Relaxed structures from a DFT study of Zr in place of Hf at the 180° domain wall on (010) in polar orthorhombic (Pca21) HfO2

They can include metastable forms and reference structures, such as a clean host or a free molecule. Learned potentials proposed many of the starting structures, and made any amorphous part.

The defect with the wall at one place (Hf71O144Zr), relaxed in r2SCAN+rVV10:
216
Lattice="5.013 5.2835 0 -5.013 5.2835 0 -0.0003 0.0006 45.7953" pbc="T T T"
O -1.25 4.155 0.001
O 3.763 4.155 0.001
O -3.76 6.348 -0.003
O 1.253 6.348 -0.003
Hf 0.082 2.549 1.227
Hf -2.421 5.383 1.23
Hf 2.592 5.383 1.23
Hf 0.083 7.833 1.227
O 1.786 1.91 2.265
O -0.721 6.026 2.267
O 4.292 6.026 2.267
O 1.786 7.193 2.265
O -0.777 3.415 2.847
O -3.284 4.519 2.847
O 1.729 4.519 2.847
O -0.777 8.699 2.847
Hf -2.492 2.796 3.913
Hf 2.521 2.796 3.912
Hf 0.014 5.137 3.913
Hf 0.014 10.421 3.913
O -1.226 1.454 4.93
O -3.732 6.479 4.93
O 1.281 6.479 4.93
O -1.226 6.737 4.93
O 1.279 3.844 5.277
O -1.228 4.089 5.277
O 3.785 4.089 5.277
O 1.279 9.128 5.277
Hf 0.029 2.484 6.294
Hf -2.478 5.449 6.294
Hf 2.535 5.449 6.294
Hf 0.028 7.767 6.294
O 1.819 1.934 7.301
O -0.687 5.999 7.301
O 4.326 5.999 7.301
O 1.82 7.218 7.301
O -0.686 3.357 7.984
O -3.193 4.576 7.984
O 1.82 4.576 7.984
O -0.687 8.641 7.984
Hf -2.477 2.807 8.99
Hf 2.536 2.807 8.99
Hf 0.029 5.125 8.99
Hf 0.029 10.409 8.99
O -1.227 1.447 10.008
O -3.733 6.486 10.008
O 1.28 6.486 10.008
O -1.227 6.73 10.008
O 1.283 3.837 10.355
O -1.224 4.095 10.355
O 3.789 4.095 10.355
O 1.283 9.121 10.355
Hf 0.016 2.495 11.371
Hf -2.49 5.437 11.372
Hf 2.523 5.437 11.372
Hf 0.016 7.778 11.371
O 1.731 1.876 12.438
O -0.776 6.056 12.438
O 4.237 6.056 12.439
O 1.731 7.16 12.438
O -0.718 3.383 13.019
O -3.224 4.55 13.019
O 1.789 4.55 13.02
O -0.718 8.667 13.019
Hf -2.419 2.741 14.055
Hf 2.594 2.741 14.055
Hf 0.086 5.191 14.056
Hf 0.087 10.474 14.056
O -1.249 1.514 15.287
O 1.257 3.707 15.288
O -1.249 4.222 15.29
O 3.764 4.221 15.289
O -3.757 6.415 15.292
O 1.256 6.415 15.292
O -1.249 6.797 15.287
O 1.257 8.99 15.288
Hf -0.079 2.738 16.521
Hf -2.586 5.187 16.522
Hf 2.427 5.187 16.522
Hf -0.078 8.022 16.521
O -1.783 3.377 17.557
O -4.289 4.547 17.558
O 0.724 4.547 17.558
O -1.783 8.661 17.557
O 0.781 1.873 18.141
O -1.725 6.051 18.141
O 3.288 6.051 18.141
O 0.781 7.157 18.141
Hf -0.008 0.151 19.207
Hf -0.008 5.434 19.207
Hf -2.515 7.774 19.206
Hf 2.498 7.774 19.206
O 1.232 3.835 20.221
O -1.275 4.089 20.221
O 3.738 4.089 20.221
O 1.232 9.119 20.221
O -1.272 1.44 20.571
O -3.779 6.485 20.571
O 1.234 6.484 20.571
O -1.272 6.724 20.571
Hf -0.023 2.805 21.586
Hf -2.53 5.119 21.586
Hf 2.484 5.119 21.586
Hf -0.023 8.089 21.586
O -1.824 3.346 22.585
O -4.331 4.579 22.585
O 0.683 4.578 22.585
O -1.824 8.629 22.585
O 0.688 1.935 23.283
O -1.818 5.99 23.284
O 3.195 5.989 23.284
O 0.689 7.218 23.282
Hf -0.015 0.167 24.286
Hf -0.014 5.452 24.284
Hf -2.522 7.757 24.285
Hf 2.492 7.756 24.285
O 1.238 3.858 25.28
O -1.268 4.066 25.278
O 3.744 4.065 25.28
O 1.239 9.141 25.276
O -1.269 1.424 25.659
O -3.775 6.501 25.658
O 1.237 6.501 25.658
O -1.269 6.708 25.659
Hf -2.519 5.115 26.65
Hf -0.018 2.813 26.652
Hf 2.487 5.113 26.652
Hf -0.016 8.093 26.65
O -4.329 4.584 27.638
O 0.675 4.587 27.647
O -1.829 3.344 27.65
O -1.822 8.633 27.655
O 0.683 1.95 28.355
O -1.833 5.986 28.36
O 3.171 5.991 28.357
O 0.671 7.229 28.362
Zr -0.015 0.162 29.353
Hf -0.021 5.452 29.357
Hf -2.525 7.757 29.358
Hf 2.486 7.754 29.358
O 1.232 3.86 30.349
O -1.274 4.066 30.351
O 3.734 4.059 30.361
O 1.237 9.133 30.361
O -1.279 1.427 30.738
O -3.777 6.507 30.738
O 1.231 6.497 30.73
O -1.273 6.705 30.732
Hf -0.021 2.811 31.725
Hf -2.527 5.111 31.728
Hf 2.483 5.114 31.727
Hf -0.023 8.091 31.729
O -1.829 3.344 32.725
O -4.338 4.581 32.723
O 0.675 4.581 32.722
O -1.832 8.626 32.727
O 0.674 1.939 33.432
O -1.831 5.984 33.431
O 3.181 5.984 33.432
O 0.676 7.222 33.432
Hf -0.022 0.168 34.428
Hf -0.022 5.451 34.429
Hf -2.529 7.754 34.429
Hf 2.486 7.755 34.428
O 1.232 3.858 35.423
O -1.274 4.066 35.423
O 3.739 4.066 35.424
O 1.233 9.141 35.422
O -1.274 1.425 35.801
O -3.781 6.498 35.801
O 1.232 6.498 35.801
O -1.274 6.708 35.801
Hf -0.02 2.809 36.795
Hf -2.527 5.114 36.795
Hf 2.486 5.114 36.795
Hf -0.02 8.092 36.795
O -1.823 3.347 37.798
O -4.329 4.575 37.798
O 0.684 4.575 37.798
O -1.823 8.631 37.798
O 0.678 1.935 38.495
O -1.829 5.987 38.495
O 3.184 5.987 38.495
O 0.678 7.219 38.495
Hf -0.028 0.163 39.494
Hf -0.028 5.446 39.494
Hf -2.535 7.76 39.494
Hf 2.478 7.76 39.494
O 1.23 3.841 40.509
O -1.277 4.081 40.51
O 3.736 4.081 40.51
O 1.23 9.125 40.509
O -1.28 1.446 40.86
O -3.787 6.476 40.859
O 1.226 6.476 40.859
O -1.28 6.73 40.86
Hf -0.013 2.791 41.873
Hf -2.52 5.131 41.874
Hf 2.493 5.131 41.874
Hf -0.013 8.075 41.873
O -1.729 3.408 42.939
O -4.236 4.513 42.939
O 0.777 4.513 42.939
O -1.729 8.691 42.939
O 0.719 1.903 43.522
O -1.788 6.017 43.523
O 3.225 6.017 43.523
O 0.719 7.186 43.522
Hf -0.082 0.096 44.559
Hf -0.082 5.379 44.559
Hf -2.591 7.828 44.557
Hf 2.422 7.827 44.557
O -1.253 1.58 45.79
O 1.254 3.773 45.787
O -1.253 6.863 45.79
O 1.254 9.056 45.787

The defect with the wall at one place (Hf71O144Zr), relaxed in r2SCAN+rVV10:
216
Lattice="5.013 5.2835 0 -5.013 5.2835 0 -0.0003 0.0006 45.7953" pbc="T T T"
O -1.3 1.578 0.002
O 1.206 3.772 0.001
O -1.299 4.154 0.005
O 3.714 4.154 0.005
O -3.807 6.347 0.003
O 1.206 6.347 0.003
O -1.3 6.862 0.002
O 1.206 9.055 0.001
Hf 0.036 2.547 1.235
Hf -2.47 5.381 1.236
Hf 2.544 5.381 1.236
Hf 0.036 7.83 1.235
O 1.74 1.908 2.271
O -0.766 6.021 2.272
O 4.247 6.022 2.272
O 1.74 7.191 2.271
O -0.825 3.411 2.855
O -3.331 4.517 2.855
O 1.682 4.517 2.855
O -0.825 8.695 2.855
Hf -2.541 2.794 3.92
Hf 2.472 2.794 3.92
Hf -0.035 5.134 3.92
Hf -0.035 10.417 3.92
O -1.275 1.449 4.934
O -3.781 6.479 4.934
O 1.232 6.479 4.934
O -1.275 6.732 4.934
O 1.229 3.844 5.285
O -1.278 4.083 5.285
O 3.735 4.083 5.285
O 1.229 9.128 5.285
Hf -0.02 2.479 6.3
Hf -2.527 5.449 6.3
Hf 2.486 5.449 6.3
Hf -0.02 7.763 6.3
O 1.78 1.938 7.299
O -0.727 5.99 7.299
O 4.287 5.989 7.298
O 1.78 7.221 7.298
O -0.733 3.35 7.996
O -3.239 4.579 7.997
O 1.774 4.577 7.996
O -0.732 8.633 7.997
Hf -2.536 2.811 8.999
Hf 2.478 2.811 8.999
Hf -0.03 5.116 8.998
Hf -0.029 10.4 9
O -1.283 1.426 9.99
O -3.789 6.503 9.993
O 1.224 6.501 9.991
O -1.283 6.709 9.993
O 1.225 3.86 10.372
O -1.282 4.066 10.371
O 3.73 4.067 10.371
O 1.225 9.144 10.373
Hf -0.028 2.474 11.364
Hf -2.532 5.454 11.365
Hf 2.474 5.453 11.364
Hf -0.026 7.754 11.366
O 1.777 1.934 12.369
O -0.72 5.98 12.36
O 4.284 5.983 12.351
O 1.784 7.223 12.364
O -0.716 3.338 13.076
O -3.215 4.577 13.072
O 1.788 4.581 13.074
O -0.728 8.617 13.069
Hf -2.532 2.813 14.072
Hf 2.479 2.81 14.072
Hf -0.024 5.114 14.07
Zr -0.03 10.405 14.067
O -1.283 1.433 15.075
O -3.78 6.508 15.074
O 1.228 6.501 15.064
O -1.277 6.707 15.062
O 1.228 3.863 15.446
O -1.277 4.069 15.444
O 3.731 4.059 15.451
O 1.234 9.139 15.451
Hf -0.023 2.476 16.442
Hf -2.529 5.453 16.441
Hf 2.481 5.456 16.441
Hf -0.025 7.756 16.438
O 1.787 1.941 17.439
O -0.72 5.985 17.435
O 4.293 5.985 17.436
O 1.784 7.223 17.439
O -0.722 3.345 18.146
O -3.226 4.583 18.146
O 1.785 4.582 18.145
O -0.719 8.627 18.146
Hf -2.532 2.812 19.142
Hf 2.483 2.812 19.142
Hf -0.024 5.115 19.142
Hf -0.024 10.398 19.141
O -1.279 1.426 20.136
O -3.785 6.501 20.137
O 1.228 6.501 20.137
O -1.279 6.709 20.136
O 1.228 3.859 20.515
O -1.278 4.068 20.515
O 3.735 4.068 20.515
O 1.228 9.142 20.515
Hf -0.026 2.474 21.509
Hf -2.532 5.452 21.509
Hf 2.481 5.452 21.509
Hf -0.026 7.758 21.509
O 1.777 1.935 22.511
O -0.73 5.991 22.511
O 4.283 5.991 22.511
O 1.777 7.219 22.511
O -0.724 3.347 23.209
O -3.231 4.579 23.209
O 1.783 4.579 23.209
O -0.724 8.631 23.209
Hf -2.524 2.806 24.208
Hf 2.488 2.806 24.208
Hf -0.018 5.12 24.208
Hf -0.018 10.403 24.208
O -1.276 1.441 25.223
O -3.782 6.485 25.223
O 1.231 6.485 25.223
O -1.276 6.724 25.223
O 1.234 3.836 25.573
O -1.272 4.09 25.573
O 3.74 4.09 25.573
O 1.234 9.12 25.573
Hf -0.033 2.491 26.587
Hf -2.539 5.435 26.587
Hf 2.473 5.435 26.587
Hf -0.033 7.774 26.587
O 1.683 1.873 27.653
O -0.823 6.052 27.653
O 4.19 6.052 27.653
O 1.683 7.157 27.653
O -0.765 3.378 28.236
O -3.271 4.547 28.236
O 1.742 4.547 28.236
O -0.765 8.661 28.236
Hf -2.469 2.738 29.272
Hf 2.544 2.738 29.272
Hf 0.038 5.187 29.272
Hf 0.038 10.47 29.272
O -1.298 1.512 30.505
O 1.208 3.705 30.505
O -1.299 4.22 30.505
O 3.714 4.22 30.505
O -3.805 6.413 30.504
O 1.208 6.413 30.503
O -1.299 6.796 30.505
O 1.208 8.989 30.505
Hf -0.129 2.738 31.738
Hf -2.635 5.188 31.737
Hf 2.377 5.188 31.737
Hf -0.129 8.022 31.738
O -1.831 3.379 32.775
O 3.182 3.379 32.775
O 0.675 4.547 32.774
O 0.675 9.831 32.775
O 0.733 1.873 33.355
O -1.774 6.053 33.356
O 3.239 6.053 33.356
O 0.733 7.157 33.355
Hf -0.06 0.15 34.422
Hf -0.06 5.434 34.422
Hf -2.566 7.775 34.422
Hf 2.447 7.775 34.422
O 1.18 3.834 35.439
O -1.326 4.092 35.439
O 3.687 4.092 35.439
O 1.18 9.117 35.439
O -1.323 1.443 35.785
O -3.83 6.482 35.785
O 1.183 6.482 35.785
O -1.323 6.727 35.785
Hf -0.073 2.804 36.803
Hf -2.58 5.121 36.803
Hf 2.433 5.122 36.803
Hf -0.073 8.087 36.803
O -1.864 3.353 37.809
O 3.149 3.353 37.809
O 0.643 4.572 37.809
O 0.643 9.855 37.809
O 0.642 1.93 38.493
O -1.864 5.995 38.493
O 3.149 5.995 38.493
O 0.642 7.213 38.493
Hf -0.073 0.162 39.499
Hf -0.073 5.445 39.499
Hf -2.58 7.763 39.499
Hf 2.433 7.763 39.499
O 1.183 3.84 40.517
O -1.324 4.085 40.517
O 3.689 4.085 40.517
O 1.183 9.123 40.517
O -1.326 1.449 40.864
O -3.833 6.475 40.864
O 1.18 6.475 40.864
O -1.327 6.733 40.864
Hf -0.06 2.792 41.88
Hf -2.567 5.133 41.881
Hf 2.446 5.133 41.881
Hf -0.06 8.075 41.88
O -1.774 3.41 42.947
O -4.281 4.514 42.947
O 0.732 4.513 42.947
O -1.774 8.694 42.947
O 0.674 1.903 43.527
O -1.832 6.019 43.528
O 3.181 6.02 43.528
O 0.674 7.187 43.527
Hf 2.376 2.545 44.564
Hf -0.13 5.379 44.566
Hf 4.883 5.379 44.566
Hf 2.376 7.829 44.564

The defect with the wall at one place (Hf71O144Zr), relaxed in r2SCAN+rVV10:
216
Lattice="5.013 5.2835 0 -5.013 5.2835 0 -0.0003 0.0006 45.7953" pbc="T T T"
O -1.251 4.155 -0.002
O 3.762 4.155 -0.002
O -3.759 6.348 -0.004
O 1.254 6.348 -0.004
Hf 0.083 2.549 1.226
Hf -2.421 5.383 1.228
Hf 2.592 5.383 1.228
Hf 0.084 7.832 1.226
O 1.787 1.909 2.264
O -0.72 6.025 2.266
O 4.293 6.025 2.265
O 1.787 7.192 2.264
O -0.777 3.414 2.846
O -3.284 4.518 2.845
O 1.729 4.518 2.846
O -0.777 8.698 2.846
Hf -2.492 2.795 3.912
Hf 2.521 2.795 3.911
Hf 0.015 5.136 3.912
Hf 0.015 10.42 3.912
O -1.225 1.453 4.929
O -3.732 6.478 4.929
O 1.281 6.479 4.929
O -1.226 6.736 4.929
O 1.279 3.843 5.275
O -1.228 4.088 5.276
O 3.785 4.088 5.276
O 1.279 9.127 5.275
Hf 0.028 2.483 6.293
Hf -2.478 5.448 6.293
Hf 2.535 5.448 6.293
Hf 0.028 7.766 6.293
O 1.819 1.933 7.3
O -0.687 5.998 7.299
O 4.326 5.998 7.299
O 1.819 7.216 7.299
O -0.687 3.356 7.983
O -3.194 4.575 7.983
O 1.819 4.574 7.983
O -0.687 8.64 7.983
Hf -2.478 2.806 8.989
Hf 2.535 2.806 8.989
Hf 0.029 5.124 8.989
Hf 0.029 10.408 8.989
O -1.228 1.445 10.007
O -3.734 6.485 10.007
O 1.279 6.484 10.007
O -1.228 6.729 10.007
O 1.282 3.836 10.354
O -1.225 4.094 10.354
O 3.788 4.094 10.354
O 1.282 9.12 10.354
Hf 0.016 2.494 11.37
Hf -2.491 5.436 11.37
Hf 2.522 5.436 11.37
Hf 0.016 7.777 11.37
O 1.73 1.875 12.437
O -0.777 6.055 12.437
O 4.237 6.055 12.437
O 1.73 7.158 12.437
O -0.718 3.381 13.018
O -3.224 4.548 13.018
O 1.789 4.548 13.018
O -0.718 8.665 13.018
Hf -2.42 2.74 14.055
Hf 2.593 2.74 14.055
Hf 0.086 5.19 14.055
Hf 0.086 10.473 14.054
O -1.249 1.514 15.288
O 1.256 3.707 15.287
O -1.25 4.222 15.288
O 3.763 4.222 15.288
O -3.756 6.415 15.288
O 1.257 6.415 15.288
O -1.249 6.797 15.287
O 1.256 8.991 15.287
Hf -0.08 2.74 16.52
Hf -2.587 5.188 16.521
Hf 2.426 5.188 16.52
Hf -0.08 8.024 16.52
O -1.785 3.378 17.556
O -4.292 4.55 17.556
O 0.722 4.549 17.556
O -1.785 8.661 17.556
O 0.779 1.875 18.141
O -1.727 6.052 18.141
O 3.286 6.051 18.141
O 0.78 7.158 18.14
Hf -0.009 0.152 19.207
Hf -0.009 5.436 19.204
Hf -2.517 7.775 19.205
Hf 2.498 7.775 19.205
O 1.231 3.837 20.22
O -1.274 4.09 20.218
O 3.737 4.089 20.22
O 1.232 9.121 20.216
O -1.274 1.441 20.571
O -3.779 6.486 20.57
O 1.232 6.487 20.57
O -1.273 6.725 20.571
Hf -0.025 2.809 21.585
Hf -2.526 5.121 21.583
Hf 2.48 5.12 21.585
Hf -0.023 8.089 21.583
O -1.825 3.35 22.587
O -4.326 4.581 22.574
O 0.678 4.584 22.583
O -1.818 8.637 22.591
O 0.69 1.945 23.281
O -1.825 5.992 23.286
O 3.179 5.998 23.281
O 0.68 7.225 23.287
Zr -0.015 0.161 24.284
Hf -0.02 5.452 24.288
Hf -2.523 7.76 24.29
Hf 2.488 7.757 24.289
O 1.231 3.859 25.282
O -1.274 4.069 25.284
O 3.734 4.061 25.293
O 1.237 9.133 25.293
O -1.278 1.429 25.667
O -3.776 6.507 25.669
O 1.232 6.497 25.66
O -1.272 6.707 25.661
Hf -0.02 2.811 26.656
Hf -2.526 5.112 26.66
Hf 2.484 5.115 26.659
Hf -0.022 8.092 26.661
O -1.829 3.345 27.657
O -4.338 4.582 27.654
O 0.676 4.582 27.655
O -1.831 8.626 27.658
O 0.676 1.94 28.364
O -1.829 5.985 28.363
O 3.183 5.985 28.363
O 0.677 7.223 28.364
Hf -0.02 0.17 29.36
Hf -0.02 5.452 29.361
Hf -2.527 7.755 29.361
Hf 2.488 7.755 29.361
O 1.234 3.86 30.353
O -1.272 4.065 30.353
O 3.741 4.065 30.353
O 1.234 9.143 30.352
O -1.272 1.423 30.734
O -3.779 6.501 30.734
O 1.234 6.502 30.734
O -1.272 6.706 30.734
Hf -0.02 2.811 31.727
Hf -2.526 5.113 31.726
Hf 2.487 5.113 31.726
Hf -0.02 8.095 31.726
O -1.83 3.343 32.723
O -4.336 4.581 32.723
O 0.676 4.582 32.722
O -1.83 8.626 32.723
O 0.676 1.94 33.431
O -1.831 5.984 33.431
O 3.183 5.984 33.431
O 0.676 7.224 33.431
Hf -0.02 0.169 34.427
Hf -0.02 5.453 34.427
Hf -2.527 7.755 34.427
Hf 2.486 7.755 34.427
O 1.234 3.858 35.422
O -1.272 4.066 35.421
O 3.741 4.066 35.422
O 1.234 9.142 35.421
O -1.273 1.425 35.8
O -3.779 6.499 35.8
O 1.234 6.5 35.8
O -1.273 6.709 35.8
Hf -0.019 2.81 36.794
Hf -2.525 5.115 36.794
Hf 2.488 5.115 36.794
Hf -0.019 8.093 36.794
O -1.821 3.348 37.796
O -4.328 4.576 37.797
O 0.685 4.576 37.796
O -1.821 8.632 37.797
O 0.679 1.937 38.494
O -1.827 5.988 38.494
O 3.186 5.988 38.494
O 0.679 7.22 38.494
Hf -0.027 0.164 39.493
Hf -0.027 5.447 39.493
Hf -2.533 7.761 39.493
Hf 2.48 7.761 39.493
O 1.231 3.843 40.508
O -1.276 4.082 40.508
O 3.738 4.082 40.508
O 1.231 9.126 40.508
O -1.279 1.447 40.858
O -3.785 6.477 40.858
O 1.228 6.477 40.858
O -1.279 6.731 40.858
Hf -0.012 2.793 41.872
Hf -2.518 5.132 41.873
Hf 2.494 5.132 41.873
Hf -0.012 8.076 41.872
O -1.729 3.409 42.938
O -4.235 4.515 42.938
O 0.778 4.515 42.938
O -1.728 8.693 42.938
O 0.72 1.905 43.521
O -1.786 6.018 43.522
O 3.226 6.018 43.522
O 0.72 7.188 43.52
Hf -0.082 0.096 44.558
Hf -0.082 5.38 44.558
Hf -2.59 7.829 44.556
Hf 2.423 7.828 44.556
O -1.252 1.58 45.789
O 1.254 3.773 45.786
O -1.252 6.864 45.789
O 1.254 9.057 45.786

The defect with the wall at one place (Hf71O144Zr), relaxed in r2SCAN+rVV10:
216
Lattice="5.013 5.2835 0 -5.013 5.2835 0 -0.0003 0.0006 45.7953" pbc="T T T"
O 1.254 3.771 -0.003
O 1.254 9.055 -0.003
Hf 0.084 2.543 1.227
Hf -2.424 5.378 1.227
Hf 2.589 5.378 1.227
Hf 0.084 7.827 1.227
O 1.786 1.902 2.264
O -0.72 6.016 2.263
O 4.293 6.016 2.263
O 1.786 7.186 2.264
O -0.778 3.407 2.846
O -3.284 4.512 2.847
O 1.729 4.512 2.847
O -0.778 8.69 2.847
Hf -2.494 2.789 3.912
Hf 2.519 2.789 3.912
Hf 0.013 5.129 3.912
Hf 0.012 10.413 3.912
O -1.227 1.444 4.926
O -3.734 6.474 4.927
O 1.279 6.474 4.927
O -1.227 6.728 4.927
O 1.276 3.839 5.277
O -1.23 4.079 5.276
O 3.783 4.079 5.276
O 1.277 9.123 5.277
Hf 0.027 2.474 6.291
Hf -2.479 5.443 6.292
Hf 2.534 5.443 6.292
Hf 0.027 7.757 6.291
O 1.827 1.932 7.292
O -0.68 5.985 7.292
O 4.333 5.985 7.292
O 1.827 7.215 7.292
O -0.685 3.344 7.988
O -3.191 4.572 7.988
O 1.822 4.572 7.988
O -0.685 8.628 7.988
Hf -2.486 2.804 8.99
Hf 2.527 2.804 8.99
Hf 0.02 5.111 8.99
Hf 0.02 10.394 8.99
O -1.233 1.422 9.987
O -3.739 6.493 9.987
O 1.274 6.493 9.987
O -1.233 6.705 9.987
O 1.274 3.851 10.362
O -1.232 4.064 10.362
O 3.781 4.064 10.362
O 1.274 9.134 10.362
Hf 0.021 2.469 11.358
Hf -2.486 5.446 11.358
Hf 2.527 5.445 11.358
Hf 0.021 7.752 11.358
O 1.823 1.929 12.361
O -0.684 5.985 12.362
O 4.329 5.985 12.361
O 1.822 7.212 12.361
O -0.678 3.341 13.057
O -3.185 4.572 13.057
O 1.829 4.572 13.058
O -0.678 8.624 13.057
Hf -2.478 2.799 14.057
Hf 2.536 2.799 14.057
Hf 0.029 5.113 14.057
Hf 0.029 10.396 14.057
O -1.229 1.433 15.073
O -3.735 6.478 15.071
O 1.278 6.478 15.072
O -1.228 6.718 15.074
O 1.281 3.829 15.422
O -1.225 4.083 15.423
O 3.788 4.082 15.423
O 1.281 9.112 15.421
Hf 0.015 2.483 16.437
Hf -2.492 5.428 16.435
Hf 2.522 5.428 16.435
Hf 0.015 7.768 16.438
O 1.733 1.866 17.5
O -0.777 6.043 17.504
O 4.237 6.043 17.503
O 1.731 7.147 17.503
O -0.715 3.367 18.087
O -3.225 4.535 18.081
O 1.79 4.535 18.084
O -0.717 8.649 18.09
Hf -2.423 2.732 19.123
Hf 2.587 2.73 19.126
Hf 0.093 5.179 19.116
Hf 0.089 10.462 19.119
O -1.25 4.222 20.348
O -3.753 6.414 20.335
O 1.256 6.415 20.343
O -1.253 1.514 20.367
O 1.258 3.706 20.36
O 3.761 4.219 20.353
O -1.256 6.798 20.375
O 1.259 8.99 20.356
Hf -0.089 2.752 21.593
Hf -2.575 5.203 21.579
Hf 2.428 5.196 21.584
Hf -0.083 8.031 21.591
O -1.784 3.399 22.63
O -4.285 4.566 22.611
O 0.72 4.568 22.62
O -1.772 8.687 22.639
O 0.788 1.895 23.201
O -1.73 6.067 23.209
O 3.275 6.075 23.203
O 0.774 7.176 23.214
Zr -0.011 0.15 24.268
Hf -0.014 5.444 24.276
Hf -2.517 7.785 24.279
Hf 2.495 7.784 24.278
O 1.223 3.845 25.289
O -1.281 4.101 25.293
O 3.727 4.093 25.305
O 1.23 9.119 25.301
O -1.284 1.454 25.648
O -3.781 6.498 25.645
O 1.227 6.49 25.64
O -1.277 6.731 25.642
Hf -0.029 2.814 26.658
Hf -2.535 5.127 26.661
Hf 2.475 5.129 26.661
Hf -0.03 8.094 26.662
O -1.827 3.357 27.661
O -4.335 4.586 27.659
O 0.677 4.585 27.659
O -1.829 8.638 27.664
O 0.683 1.942 28.356
O -1.822 5.998 28.356
O 3.19 5.998 28.357
O 0.685 7.224 28.356
Hf -0.021 0.175 29.359
Hf -0.021 5.458 29.36
Hf -2.528 7.764 29.36
Hf 2.487 7.764 29.359
O 1.232 3.864 30.354
O -1.274 4.074 30.354
O 3.739 4.074 30.355
O 1.232 9.147 30.353
O -1.274 1.432 30.732
O -3.781 6.506 30.732
O 1.232 6.506 30.732
O -1.274 6.715 30.732
Hf -0.022 2.817 31.727
Hf -2.529 5.12 31.726
Hf 2.484 5.12 31.726
Hf -0.022 8.101 31.726
O -1.831 3.349 32.723
O -4.338 4.587 32.723
O 0.675 4.587 32.723
O -1.832 8.633 32.723
O 0.675 1.945 33.431
O -1.831 5.991 33.431
O 3.182 5.991 33.431
O 0.675 7.229 33.431
Hf -0.022 0.175 34.427
Hf -0.022 5.458 34.427
Hf -2.528 7.761 34.427
Hf 2.485 7.761 34.427
O 1.233 3.863 35.422
O -1.274 4.072 35.422
O 3.74 4.072 35.422
O 1.233 9.147 35.422
O -1.274 1.431 35.8
O -3.781 6.504 35.8
O 1.232 6.504 35.8
O -1.274 6.714 35.8
Hf -0.02 2.814 36.794
Hf -2.527 5.12 36.794
Hf 2.486 5.12 36.794
Hf -0.02 8.098 36.794
O -1.823 3.353 37.796
O -4.329 4.581 37.797
O 0.684 4.581 37.797
O -1.823 8.636 37.797
O 0.678 1.941 38.494
O -1.829 5.992 38.494
O 3.185 5.992 38.494
O 0.678 7.224 38.494
Hf -0.028 0.168 39.493
Hf -0.028 5.451 39.493
Hf -2.535 7.765 39.492
Hf 2.478 7.765 39.492
O 1.23 3.846 40.508
O -1.277 4.086 40.508
O 3.736 4.086 40.508
O 1.23 9.13 40.509
O -1.28 1.451 40.858
O -3.787 6.481 40.859
O 1.226 6.481 40.859
O -1.28 6.735 40.858
Hf -0.013 2.796 41.872
Hf -2.52 5.135 41.872
Hf 2.493 5.135 41.872
Hf -0.013 8.079 41.872
O -1.73 3.413 42.938
O -4.236 4.518 42.938
O 0.777 4.518 42.938
O -1.73 8.696 42.938
O 0.718 1.909 43.522
O -1.788 6.023 43.521
O 3.225 6.023 43.521
O 0.718 7.192 43.522
Hf -0.085 0.098 44.556
Hf -0.085 5.382 44.556
Hf -2.59 7.83 44.557
Hf 2.423 7.831 44.557
O -1.255 1.578 45.791
O -1.253 4.154 45.788
O 3.76 4.154 45.788
O -3.761 6.347 45.789
O 1.252 6.347 45.789
O -1.255 6.862 45.791
